Tetragonal Cs2LaInI6 from first principles

Cs2LaInI6 was modelled from Cs2LuInI6 (Fm-3m; itself a constructed crystal) by rearranging the In and Lu atoms into a pattern of space group P4/mmm, then replacing Lu by La.

The geometry is from r2SCAN (VASP, 500 eV cutoff) under symmetry constraints. Values from PBEsol (VASP) and the machine-learned potential MACE-MPA-0 follow a separate relaxation.

Computing times, on virtual CPUs of a shared Intel Xeon server
Method | k-points | One run
r2SCAN (VASP) | 6×6×3 | not given
r2SCAN (GPAW) | 6×6×3 | 29 min on 8 CPUs
PBEsol (VASP) | 6×6×3 | not given
r2SCAN+D3(BJ) (VASP) | 6×6×3 | not given
HSE06 (VASP) | 6×6×4 | not given
MACE-MPA-0 | n/a | under 1 s on 1 CPU
One run is the wall time to compute the 10-atom cell from scratch, at fixed geometry with those k-points, plus any analysis of its bands, orbitals and charges, which differs between methods. HSE06 (VASP) takes its exact exchange from every second k-point along each axis.

A machine-learned potential finds that this structure, once disturbed, distorts and gains at least 7 meV per atom. The formation energy's elemental references include the I2 molecule.

Property | Method and value
Formation energy (eV/atom) | r2SCAN gives −1.616, PBEsol gives −1.432, MACE-MPA-0 gives −1.433
Volume per atom (Å³) | r2SCAN gives 54.35, PBEsol gives 51.44, MACE-MPA-0 gives 56.31

It has no band gap in r2SCAN. It has none in HSE06 either.

At 0 K, MACE-MPA-0 finds it unstable, with imaginary vibration at the zone centre (down to 26i cm⁻¹).

The crystal is tetragonal (P4/mmm). Its primitive cell in extended XYZ format, in Å:
10
Lattice="6.4359 0 0 0 6.4359 0 0 0 13.121" pbc="T T T"
In 0 0 6.561
La 0 0 0
I 3.218 0 6.561
I 3.218 0 0
I 0 3.218 6.561
I 0 3.218 0
I 0 0 3.1
I 0 0 10.021
Cs 3.218 3.218 4.143
Cs 3.218 3.218 8.978

La has 6 I at 3.10 to 3.22 Å; In has 6 I at 3.22 to 3.46 Å.